Relaxed structures: amorphous SiO2/HfO2 with an oxide layer of 50% La and 50% V

Each slab has the added oxide between SiO2 below and HfO2 above. Learned potentials melted, quenched and relaxed it. DFT then relaxed only its middle, for up to 12 steps.

A slab (Hf24La4O112Si24V4), relaxed in r2SCAN:
168
Lattice="10.5 0 0 0 10.5 0 0 0 30" pbc="T T F"
O 2.996 5.014 5.098
O 5.246 6.572 5.439
O 5.366 3.873 5.499
Si 4.455 5.193 5.801
O 7.318 8.254 6.034
O 0.257 4.085 6.063
O 7.016 1.911 6.238
Si 1.819 4.564 6.166
O 10.146 8.079 6.388
Si 5.887 7.631 6.524
O 3.101 0.407 6.62
O 2.465 3.141 6.687
Si 5.922 2.995 6.759
O 1.563 6.036 6.829
O 4.772 8.794 6.777
Si 8.675 8.676 6.872
O 8.685 10.321 6.92
O 2.119 8.527 7.206
Si 8.118 1.306 7.272
Si 0.922 7.451 7.268
Si 3.167 1.871 7.367
O 9.255 2.443 7.383
Si 3.418 9.474 7.352
O 4.739 2.2 7.516
Si 10.026 3.853 7.516
O 4.248 5.209 7.459
O 6.521 4.073 7.85
O 9.201 5.213 7.917
O 6.17 6.789 7.897
O 8.483 7.932 8.297
Si 5.619 5.339 8.37
O 7.323 1.287 8.687
O 0.644 3.569 8.67
O 2.486 1.594 8.823
Si 9.276 6.598 8.816
O 0.328 7.123 8.762
O 3.622 9.763 8.955
Si 2.605 0.246 9.736
O 1.097 10.12 9.842
O 5.233 5.396 9.895
O 10.138 1.838 10.049
Si 7.55 0.681 10.213
Si 0.461 3.193 10.233
O 8.619 6.329 10.252
O 8.949 10.293 10.366
Si 10.417 0.379 10.661
O 7.37 2.061 11.01
O 10.022 4.202 11.079
O 6.614 10.133 11.09
O 3.054 0.67 11.247
O 1.75 2.929 11.204
Si 5.38 5.308 11.477
Si 8.156 6.71 11.744
O 5.586 3.772 11.868
O 6.63 6.204 11.97
O 0.56 0.755 12.147
Si 1.991 1.577 12.104
O 8.241 8.249 12.085
O 4.005 5.794 12.173
Si 6.742 2.756 12.31
O 1.124 8.408 12.396
Si 7.383 9.565 12.456
Si 9.462 4.347 12.588
O 9.131 5.931 12.795
O 8.056 3.557 12.875
O 8.328 0.111 13.183
O 6.239 1.863 13.52
O 6.191 9.009 13.516
O 2.551 1.871 13.584
O 10.383 3.817 13.764
Si 3.659 5.674 13.751
V 1.773 8.216 13.834
O 2.258 6.424 14.078
O 2.983 9.312 14.076
O 3.549 4.163 14.263
O 4.902 6.395 14.513
La 8.798 1.763 14.673
V 5.881 7.814 14.845
La 5.004 0.482 14.853
Si 2.757 2.88 14.873
O 0.502 8.101 15.173
O 0.212 0.378 15.615
La 0.258 5.366 15.564
O 1.491 3.364 15.727
O 7.25 7.295 15.678
O 7.101 0.651 15.912
O 3.656 2.065 15.947
O 5.043 8.726 15.885
O 8.338 4.115 15.967
V 0.098 9.397 16.323
O 8.982 9.236 16.852
O 9.013 2.125 17.35
O 9.538 6.399 17.279
V 7.988 3.619 17.523
Hf 7.885 0.403 17.715
O 6.557 2.7 17.681
Hf 7.709 7.292 17.703
O 1.037 9.304 17.765
O 1.171 4.915 17.928
La 2.289 2.921 18.026
O 6.746 9.199 17.989
O 6.988 5.394 18.061
O 4.351 3.89 18.971
O 9.083 4.174 19.039
Hf 10.368 5.824 19.05
O 9.413 0.006 19.226
O 4.333 0.435 19.223
O 4.039 7.874 19.213
O 9.134 7.635 19.333
Hf 5.368 2.247 19.541
O 6.518 7.303 19.535
O 6.981 0.892 19.564
Hf 5.494 9.192 19.61
Hf 0.289 9.026 19.657
Hf 5.641 5.395 19.827
O 1.89 1.724 19.891
O 1.236 7.124 19.886
O 6.602 3.579 20.326
Hf 3.031 7.59 20.85
O 1.835 9.436 20.801
Hf 8.4 0.361 20.938
Hf 3.065 0.592 20.905
Hf 8.417 4.054 20.999
Hf 8.003 7.484 21.04
O 7.027 9.267 21.059
O 9.659 5.699 21.212
O 4.28 5.98 21.223
O 7.096 5.697 21.288
O 4.524 2.003 21.358
O 9.208 2.204 21.37
O 4.318 9.232 21.4
O 9.599 9.178 21.421
O 3.132 0.494 23.065
O 8.383 0.494 23.054
O 3.133 3.973 23.064
O 8.384 3.971 23.056
O 3.146 7.482 23.06
O 8.397 7.483 23.051
O 5.672 7.482 23.248
O 0.413 0.485 23.261
O 5.661 0.484 23.26
O 0.414 3.978 23.261
O 5.662 3.978 23.26
O 0.424 7.481 23.251
Hf 9.797 2.23 23.544
Hf 4.557 5.731 23.542
Hf 9.81 5.729 23.538
Hf 4.557 9.232 23.544
Hf 9.809 9.231 23.536
Hf 4.545 2.232 23.551
Hf 7.14 0.483 24.643
Hf 7.14 3.978 24.644
Hf 1.895 7.48 24.645
Hf 7.147 7.481 24.636
Hf 1.887 0.482 24.652
Hf 1.889 3.978 24.651
O 3.183 2.233 25.033
O 8.434 2.232 25.023
O 3.191 5.73 25.015
O 8.441 5.73 25.006
O 3.191 9.233 25.016
O 8.442 9.234 25.005
O 0.739 2.23 25.074
O 5.992 2.232 25.073
O 0.75 5.734 25.069
O 6.002 5.735 25.064
O 0.749 9.228 25.067
O 6.003 9.229 25.066

A slab (Hf24La4O112Si24V4), relaxed in r2SCAN:
168
Lattice="10.5 0 0 0 10.5 0 0 0 30" pbc="T T F"
O 10.183 8.895 5.281
O 0.717 1.18 5.504
O 10.373 3.712 5.63
O 9.416 6.224 5.552
O 7.665 4.291 5.901
O 4.187 0.811 5.998
O 5.076 3.48 6.044
Si 9.2 7.764 6.047
Si 0.645 10.102 5.976
O 7.568 8.087 6.1
O 2.205 9.547 6.131
O 2.51 2.918 6.18
Si 9.216 4.729 6.205
Si 0.905 2.618 6.306
O 4.89 8.663 6.454
Si 3.995 2.358 6.572
Si 6.223 4.49 6.649
O 5.842 6.102 6.611
Si 3.746 9.859 6.672
Si 6.169 7.696 6.909
O 10.27 10.38 7.309
O 9.73 7.758 7.581
O 9.373 4.705 7.836
O 0.59 2.769 7.926
O 4.166 2.169 8.193
O 6.368 3.982 8.177
Si 9.988 9.17 8.323
O 3.679 10.112 8.292
O 6.127 0.39 8.474
O 6.428 7.874 8.533
Si 10.389 3.931 8.848
O 0.977 9.071 8.943
Si 4.596 0.791 8.955
O 8.571 9.499 9
Si 7.309 10.338 9.501
Si 6.306 4.584 9.667
O 0.919 4.848 9.688
O 9.455 3.102 9.895
O 4.733 4.822 9.915
O 7.025 6.027 10.087
Si 6.252 7.46 10.062
O 7.811 1.052 10.38
Si 0.859 8.302 10.399
O 4.476 0.831 10.539
O 10.343 7.029 10.525
O 6.947 3.494 10.657
O 2.141 7.369 10.729
O 6.777 9.037 10.699
O 4.818 7.252 10.757
Si 8.304 2.547 10.867
Si 1.198 5.925 10.926
Si 4.24 5.741 11.167
O 0.3 9.485 11.351
O 2.73 5.209 11.497
Si 4.486 0.979 12.179
O 8.525 2.6 12.421
Si 6.91 9.464 12.424
O 4.934 5.262 12.533
O 0.6 5.603 12.458
O 5.824 0.113 12.626
O 4.698 2.501 12.622
O 8.441 9.933 12.625
O 3.12 0.336 12.789
O 8.39 5.911 12.788
Si 10.072 9.662 12.785
O 1.926 2.642 12.996
O 6.514 8.097 13.159
La 6.833 3.903 13.324
V 9.837 6.42 13.338
Hf 3.363 4.015 13.43
O 0.459 0.316 13.485
Si 1.905 1.14 13.597
O 10.074 8.23 13.573
O 4.196 7.414 14.514
Si 5.787 7.39 14.475
O 4.829 3.919 14.839
O 6.47 5.967 14.845
O 2.291 4.721 14.977
O 9.926 6.034 14.97
O 2.231 1.304 15.168
O 7.156 3.203 15.695
O 6.409 8.343 15.731
La 2.541 6.752 15.996
Hf 5.878 4.632 16.41
O 9.625 2.728 16.452
La 8.837 7.489 16.501
La 1.639 2.861 16.557
O 7.721 0.68 16.825
O 0.665 8.408 16.826
V 8.097 2.332 16.946
Si 5.47 8.447 17.087
O 4.557 9.767 17.088
O 7.578 5.767 17.21
O 4.636 7.063 17.284
O 4.06 4.5 17.366
O 0.786 5.335 17.398
O 0.601 0.553 17.508
V 0.637 9.569 18.107
O 6.865 3.491 18.19
O 6.556 8.632 18.324
O 2.855 1.775 18.513
O 9.301 9.257 18.493
O 8.835 1.711 18.712
O 2.361 9.458 18.692
Hf 4.037 0.154 18.785
O 2.317 6.741 18.779
O 9.528 6.66 18.788
Hf 7.696 0.021 18.946
O 5.909 1.002 18.931
V 0.67 5.539 19.035
Hf 7.86 5.242 19.137
Hf 3.967 5.441 19.087
O 5.936 5.99 19.316
O 9.886 4.287 19.436
O 1.967 4.371 19.569
O 4.365 9.076 20.118
Hf 6.036 2.58 20.246
O 4.398 3.781 20.194
O 0.607 9.12 20.22
Hf 2.588 2.582 20.321
Hf 5.997 7.804 20.306
Hf 9.419 8.031 20.333
Hf 2.434 8.093 20.298
Hf 9.355 2.586 20.387
O 7.65 9.116 20.507
O 7.63 3.797 20.608
O 0.719 1.782 20.731
O 0.694 6.601 20.748
O 7.712 1.239 20.821
O 4.142 1.29 20.793
O 7.825 6.597 20.786
O 4.063 6.696 20.825
O 2.447 2.533 22.448
O 5.946 2.53 22.449
O 9.453 2.535 22.45
O 2.445 7.783 22.447
O 5.95 7.779 22.444
O 9.457 7.785 22.448
O 2.448 0.006 22.648
O 5.947 0.003 22.642
O 9.449 0.006 22.647
O 2.443 5.255 22.645
O 5.946 5.253 22.641
O 9.447 5.256 22.641
Hf 0.698 1.121 22.934
Hf 4.196 1.119 22.933
Hf 7.696 1.117 22.934
Hf 0.696 6.372 22.931
Hf 4.194 6.367 22.927
Hf 7.695 6.368 22.929
Hf 2.443 3.783 24.034
Hf 5.943 3.781 24.033
Hf 9.446 3.784 24.034
Hf 2.447 9.031 24.033
Hf 5.947 9.029 24.031
Hf 9.45 9.034 24.035
O 0.697 2.491 24.407
O 4.195 2.486 24.406
O 7.692 2.486 24.405
O 0.697 7.739 24.407
O 4.198 7.734 24.4
O 7.697 7.736 24.4
O 0.693 4.933 24.46
O 4.195 4.927 24.455
O 7.695 4.928 24.456
O 0.699 10.181 24.463
O 4.199 10.176 24.458
O 7.695 10.178 24.459

A slab (Hf24La4O112Si24V4), relaxed in r2SCAN:
168
Lattice="10.5 0 0 0 10.5 0 0 0 30" pbc="T T F"
O 1.71 0.561 5.436
O 2.025 3.406 5.564
O 2.77 6.049 5.826
O 9.518 6.581 5.816
O 8.828 3.955 5.875
O 4.935 7.755 5.939
O 2.35 8.626 5.944
O 10.242 9.147 5.91
Si 1.447 2 6.157
O 10.325 1.927 6.28
Si 1.227 9.735 6.28
O 7.623 1.511 6.385
Si 3.375 7.465 6.395
Si 2.111 4.739 6.54
O 7.717 8.217 6.491
Si 9.323 7.994 6.598
Si 8.882 2.516 6.652
Si 9.522 5.212 6.659
Si 6.15 8.318 6.911
O 0.576 4.932 7.038
O 5.924 9.937 7.003
Si 6.875 0.625 7.551
O 2.175 1.933 7.615
O 3.033 4.495 7.836
O 1.116 10.161 7.869
O 8.635 5.38 8.026
O 3.365 7.484 8.02
O 9.944 7.774 8.105
O 8.842 2.826 8.25
O 5.944 7.46 8.291
O 8.086 10.448 8.396
O 5.98 1.523 8.543
Si 1.67 0.915 8.767
Si 8.258 4.146 9.002
Si 4.543 7.228 9.109
O 6.67 3.954 9.225
Si 3.347 4.441 9.406
O 2.95 0.403 9.642
O 4.246 3.149 9.636
Si 10.34 8.011 9.647
Si 5.785 2.658 9.725
O 0.774 1.784 9.756
O 4.178 5.797 9.794
Si 8.415 10.335 9.987
O 9.749 9.449 10.101
O 1.364 8.092 10.213
O 1.962 4.184 10.288
O 4.641 8.355 10.252
O 8.756 4.479 10.504
O 9.804 6.777 10.511
O 8.611 1.286 10.687
O 7.304 9.469 10.829
Si 1.366 2.803 10.905
O 6.007 2.153 11.228
Si 2.925 0.55 11.253
Si 8.827 5.85 11.37
O 7.486 6.804 11.484
O 2.616 2.071 11.692
O 0.056 2.803 11.834
Si 1.558 8.569 11.771
Si 4.387 8.713 11.791
O 1.7 10.18 11.804
O 4.256 10.366 11.933
Si 7.289 8.327 11.978
Si 9.337 1.737 12.081
O 3.014 7.977 12.197
O 5.756 8.375 12.619
O 9.737 0.333 12.746
O 0.291 8.323 12.737
O 9.236 5.445 12.868
O 8.417 2.587 13.139
O 8.252 8.737 13.232
La 5.796 1.685 13.465
Si 9.789 9.389 13.502
V 9.352 4.021 13.972
O 4.299 3.491 14.105
O 0.432 3.674 14.236
O 3.394 8.392 14.693
O 5.944 5.684 14.815
O 10.221 9.648 14.989
O 6.555 2.976 15.226
La 6.096 7.998 15.209
V 5.356 4.185 15.276
O 8.752 4.347 15.438
O 5.499 10.379 15.398
O 2.388 5.996 15.551
La 2.239 3.628 15.812
O 3.475 1.437 15.964
V 2.845 7.561 15.989
O 8.512 1.028 16.164
O 7.88 8.013 16.44
Hf 10.164 0.321 16.654
V 4.542 0.443 16.733
O 0.756 2.096 16.781
O 4.576 4.031 16.809
O 4.465 7.473 16.796
O 1.504 8.43 16.764
La 7.974 2.808 17.433
O 5.549 1.492 17.699
O 3.704 9.874 17.921
O 9.741 9.366 18.148
O 2.465 4.144 18.289
Hf 7.993 8.019 18.33
O 6.293 9.316 18.46
O 9.772 1.333 18.571
O 9.693 6.786 18.581
Hf 0.868 7.979 18.614
O 2.743 1.709 18.703
Hf 4.411 2.964 18.726
O 9.666 3.975 18.669
O 6.336 6.738 18.657
O 2.722 7.032 18.658
Hf 4.638 8.01 18.771
Hf 0.867 2.737 18.893
O 6.393 3.79 18.908
O 1.222 9.545 19.787
Hf 2.924 0.221 19.994
Hf 2.652 5.443 19.962
Hf 9.701 0.049 20.061
Hf 6.136 5.342 20.108
Hf 9.852 5.384 20.062
O 4.298 4.292 20.214
O 8.137 9.179 20.161
O 4.469 9.424 20.308
Hf 6.392 10.263 20.278
O 4.679 1.47 20.374
O 1.051 4.243 20.36
O 0.942 6.748 20.429
O 7.918 1.182 20.458
O 0.946 1.425 20.502
O 4.526 6.718 20.455
O 8 5.998 20.575
O 2.753 3.155 22.101
O 6.253 3.162 22.106
O 9.747 3.159 22.095
O 2.762 8.403 22.096
O 6.268 8.41 22.1
O 9.752 8.405 22.091
O 2.76 0.628 22.288
O 6.258 0.632 22.296
O 9.755 0.631 22.285
O 2.758 5.876 22.297
O 6.257 5.882 22.303
O 9.757 5.876 22.293
Hf 1.006 1.743 22.574
Hf 4.508 1.746 22.587
Hf 8.006 1.75 22.58
Hf 1.007 6.989 22.578
Hf 4.508 6.994 22.585
Hf 8.01 6.998 22.582
Hf 2.754 4.405 23.689
Hf 6.255 4.412 23.693
Hf 9.754 4.406 23.685
Hf 2.76 9.657 23.679
Hf 6.263 9.66 23.685
Hf 9.758 9.659 23.675
O 0.998 3.109 24.05
O 1.008 8.362 24.044
O 1.009 0.303 24.099
O 4.508 0.303 24.109
O 8.011 0.31 24.107
O 4.501 3.112 24.062
O 8.006 3.117 24.058
O 1.005 5.553 24.112
O 4.502 5.555 24.117
O 8.007 5.56 24.114
O 4.513 8.363 24.055
O 8.018 8.366 24.057

A slab (Hf24La4O112Si24V4), relaxed in r2SCAN:
168
Lattice="10.5 0 0 0 10.5 0 0 0 30" pbc="T T F"
O 8.546 9.016 5.311
O 9.991 1.163 5.508
O 8.214 6.169 5.54
O 1.482 3.083 5.936
O 9.409 3.753 5.953
O 6.736 4.058 6.136
Si 7.879 7.685 6.074
Si 9.007 10.452 6.062
O 2.165 5.665 6.219
O 6.249 7.796 6.229
O 7.59 0.715 6.279
Si 10.462 2.546 6.297
Si 8.198 4.75 6.383
O 3.49 7.952 6.523
O 4.088 3.887 6.557
Si 2.477 4.132 6.704
O 5.176 10.099 6.745
Si 4.969 8.501 6.967
Si 2.273 7.023 7.118
Si 5.566 3.624 7.185
O 0.841 7.789 7.167
Si 6.334 0.602 7.297
O 9.816 9.944 7.387
O 5.664 2.043 7.497
O 8.616 7.689 7.512
O 10.492 2.224 7.879
Si 10.016 8.405 7.888
O 8.33 4.993 8
O 2.137 4.033 8.289
O 5.89 4.426 8.584
O 2.608 6.528 8.643
O 4.992 8.235 8.556
O 6.987 0.029 8.662
Si 7.31 4.896 9.264
Si 10.082 1.979 9.42
Si 2.445 5.131 9.428
O 8.454 1.854 9.536
O 10.295 8.477 9.467
O 6.812 6.452 9.653
O 0.315 0.61 9.855
Si 5.667 7.563 9.881
Si 7.647 0.556 10.041
O 3.794 4.673 10.225
O 10.355 3.172 10.449
O 1.298 5.249 10.535
Si 10.251 9.729 10.523
O 7.891 4.308 10.637
O 6.265 8.798 10.732
O 8.661 10.045 10.772
O 4.539 7.009 10.97
O 6.413 0.841 11.105
O 3.968 10.347 11.185
Si 0.869 3.936 11.438
Si 4.372 5.487 11.511
Si 5.493 10.007 11.452
O 2.075 2.937 11.742
O 0.585 9.388 11.817
O 5.762 4.785 11.922
Si 7.367 4.645 12.148
La 4.042 2.181 12.25
O 8.051 5.977 12.742
O 3.449 5.22 12.78
O 0.381 4.579 12.856
La 2.437 9.212 12.95
O 5.492 9.711 13.08
O 7.543 3.436 13.179
O 3.075 0.775 13.66
O 9.338 8.092 13.734
Hf 1.891 5.138 14.009
Si 8.309 6.864 14.068
O 1.985 7.107 14.157
O 7.973 10.271 14.216
O 5.482 2.321 14.343
O 6.84 7.63 14.362
V 6.507 9.332 14.452
Si 6.798 3.215 14.637
Si 9.221 9.348 14.776
O 0.159 10.099 14.939
O 2.513 3.344 15.054
O 6.38 4.697 15.252
O 8.821 6.159 15.412
O 4.302 6.502 15.545
O 7.932 2.677 15.647
La 3.917 1.079 15.737
O 2.59 9.328 15.694
O 5.642 9.747 15.76
O 1.653 5.399 16.094
Hf 2.565 7.227 16.241
O 8.676 8.818 16.197
Si 1.072 9.627 16.226
V 5.42 5.586 16.466
O 0.631 8.09 16.595
V 1.935 3.527 16.716
O 0.375 2.806 16.919
Hf 9.386 7.125 17.14
O 5.706 1.902 17.309
Hf 8.806 3.226 17.299
O 4.574 4.495 17.341
O 1.087 0.152 17.43
O 2.853 2.317 17.46
O 6.062 6.704 17.604
O 9.708 5.152 17.692
O 2.887 7.285 18.189
O 4.051 10.481 18.247
O 8.965 1.49 18.349
O 2.15 4.392 18.358
V 5.532 0.831 18.525
O 7.473 3.895 18.581
O 8.149 7.489 18.702
O 6.867 10.295 18.729
Hf 0.486 1.404 18.857
O 0.16 7.232 19.055
Hf 0.605 5.248 19.245
O 10.226 3.325 19.566
Hf 6.216 7.345 19.555
La 3.947 3.838 19.677
O 4.762 6.027 19.99
O 10.189 10.461 19.961
Hf 8.287 0.338 20.094
O 4.968 1.543 20.055
Hf 3.159 7.325 20.127
O 4.758 8.684 20.116
O 2.115 1.594 20.23
Hf 3.436 0.058 20.269
Hf 8.416 3.991 20.299
Hf 9.169 7.38 20.41
O 2.116 5.618 20.689
O 7.37 5.902 20.683
O 2.184 9.065 20.736
O 7.639 2.126 20.785
O 9.803 5.508 20.765
O 7.636 8.905 20.767
O 3.375 0.318 22.391
O 8.627 0.32 22.4
O 3.374 3.822 22.393
O 8.624 3.823 22.4
O 3.376 7.321 22.391
O 8.627 7.319 22.398
O 0.848 0.325 22.591
O 6.1 0.327 22.59
O 0.846 3.825 22.588
O 6.099 3.826 22.591
O 0.849 7.324 22.59
O 6.1 7.326 22.593
Hf 1.962 2.076 22.875
Hf 7.214 2.076 22.883
Hf 1.963 5.575 22.876
Hf 7.214 5.576 22.884
Hf 1.964 9.075 22.876
Hf 7.215 9.076 22.884
Hf 4.626 0.324 23.976
Hf 9.879 0.325 23.983
Hf 4.627 3.825 23.977
Hf 9.879 3.824 23.982
Hf 4.627 7.325 23.978
Hf 9.879 7.324 23.982
O 3.332 2.073 24.346
O 3.334 5.576 24.348
O 3.334 9.073 24.349
O 0.525 2.076 24.404
O 5.773 2.075 24.404
O 8.584 2.076 24.355
O 0.527 5.574 24.402
O 5.774 5.575 24.405
O 8.584 5.576 24.358
O 0.526 9.076 24.403
O 5.773 9.077 24.404
O 8.585 9.072 24.357

A slab (Hf24La4O112Si24V4), relaxed in r2SCAN:
168
Lattice="10.5 0 0 0 10.5 0 0 0 30" pbc="T T F"
O 1.194 2.421 5.275
O 9.444 0.815 5.634
O 3.773 2.955 5.7
O 1.853 4.984 5.657
O 1.628 7.661 5.752
O 5.391 8.342 5.908
O 7.312 9.922 5.933
O 5.031 0.62 6.049
Si 2.246 3.444 5.992
O 3.962 6.274 5.979
Si 0.433 1.247 6.096
O 1.341 10.381 6.053
O 9.752 8.802 6.223
Si 2.404 6.354 6.347
O 6.418 5.698 6.479
Si 0.856 8.887 6.491
Si 5.823 9.786 6.522
Si 8.786 10.09 6.486
Si 4.861 2.137 6.607
O 6.269 3.005 6.619
Si 5.295 6.881 6.622
Si 6.443 4.4 7.472
O 0.125 1.775 7.6
O 2.088 3.343 7.591
O 2.34 6.485 7.976
O 1.108 8.76 8.088
O 8.699 10.322 8.101
O 4.353 1.982 8.158
O 5.27 7.155 8.224
O 5.719 9.681 8.151
O 5.158 4.375 8.467
O 7.704 4.504 8.503
Si 0.986 2.712 8.58
Si 1.553 7.498 8.99
Si 5.941 8.342 9.08
Si 4.379 3.198 9.209
O 0.121 3.906 9.227
O 7.512 8.323 9.464
O 0.411 6.573 9.644
Si 8.496 9.725 9.573
O 1.553 1.707 9.734
O 3.149 3.894 10.07
Si 7.685 4.425 10.153
O 2.55 7.935 10.176
Si 0.059 5.127 10.264
O 5.111 8.529 10.445
O 9.684 9.138 10.422
O 7.658 0.288 10.47
O 7.849 2.891 10.527
O 8.958 5.372 10.506
O 5.031 2.577 10.576
O 3.192 10.373 10.775
Si 3.61 8.827 11.016
Si 2.088 1.003 11.1
O 6.522 5.127 11.079
Si 7.714 1.574 11.465
Si 3.804 3.24 11.465
O 0.757 4.808 11.695
La 8.589 7.676 11.826
O 0.907 0.334 11.954
O 2.785 2.148 12.053
O 9.132 1.64 12.32
O 4.389 4.276 12.528
O 6.567 1.534 12.555
Si 5.825 5.076 12.597
O 3.679 8.483 12.589
O 0.311 7.32 12.72
O 5.523 6.637 12.95
Si 10.204 0.626 12.968
O 8.996 5.581 13.033
V 0.16 5.745 13.158
O 9.373 9.762 13.332
O 6.733 4.415 13.739
Si 4.32 7.49 13.723
O 7.929 7.824 14.1
O 0.331 1.279 14.316
O 3.217 6.454 14.254
La 6.946 1.974 14.703
Si 8.557 9.19 14.675
O 0.268 5.492 14.865
O 4.957 8.323 14.976
La 8.092 5.657 15.31
O 7.637 10.309 15.308
O 9.085 2.736 15.715
O 9.767 8.677 15.682
V 0.05 1.938 15.943
La 2.311 5.601 16.072
O 5.096 1.781 16.216
O 1.192 3.067 16.224
O 6.481 3.958 16.41
O 0.378 0.311 16.843
O 7.129 7.167 16.823
Hf 5.414 8.212 16.919
O 1.422 7.835 16.96
V 0.192 9.072 17.088
V 5.291 3.07 17.238
O 3.825 4.101 17.297
O 4.025 6.93 17.394
O 9.506 8.725 18.287
O 3.992 9.352 18.471
O 9.324 2.529 18.609
O 6.454 2.659 18.6
O 9.259 5.622 18.573
O 6.545 8.86 18.598
O 1.798 5.623 18.678
O 4.037 2.045 18.776
Hf 2.66 7.634 18.845
O 1.419 9.365 18.847
O 1.517 2.091 18.897
O 6.703 5.631 18.916
Hf 7.922 7.312 18.932
Hf 2.696 3.737 19.07
Hf 2.76 0.451 19.229
Hf 8.107 3.958 19.156
Hf 10.437 2.119 20.238
Hf 0.156 5.698 20.229
O 4.22 7.344 20.159
Hf 5.475 2.074 20.324
O 4.221 4.105 20.281
Hf 5.448 9.242 20.255
O 9.48 0.37 20.374
Hf 5.411 5.718 20.399
O 9.412 7.418 20.429
Hf 10.479 9.226 20.354
O 4.155 0.349 20.629
O 1.491 7.408 20.633
O 6.628 0.435 20.703
O 1.472 3.988 20.714
O 9.443 4.026 20.661
O 1.492 0.402 20.818
O 6.748 3.835 20.808
O 6.746 7.478 20.75
O 0.333 2.183 22.413
O 5.582 2.181 22.415
O 0.331 5.684 22.412
O 5.581 5.684 22.414
O 0.332 9.185 22.412
O 5.581 9.182 22.412
O 2.86 2.175 22.61
O 8.11 2.177 22.61
O 2.86 5.674 22.609
O 8.11 5.675 22.611
O 2.86 9.175 22.609
O 8.11 9.175 22.608
Hf 1.747 0.426 22.898
Hf 6.997 0.425 22.897
Hf 1.747 3.925 22.897
Hf 6.997 3.927 22.899
Hf 1.748 7.426 22.895
Hf 6.997 7.426 22.898
Hf 4.333 2.175 23.999
Hf 9.584 2.176 23.999
Hf 4.332 5.675 23.998
Hf 9.584 5.676 23.997
Hf 4.333 9.174 23.997
Hf 9.583 9.175 23.998
O 0.379 0.43 24.371
O 3.188 0.424 24.423
O 5.629 0.427 24.369
O 8.438 0.425 24.422
O 0.379 3.931 24.368
O 3.187 3.924 24.424
O 5.628 3.93 24.37
O 8.438 3.925 24.426
O 0.379 7.431 24.368
O 3.188 7.424 24.422
O 5.628 7.43 24.37
O 8.438 7.425 24.423
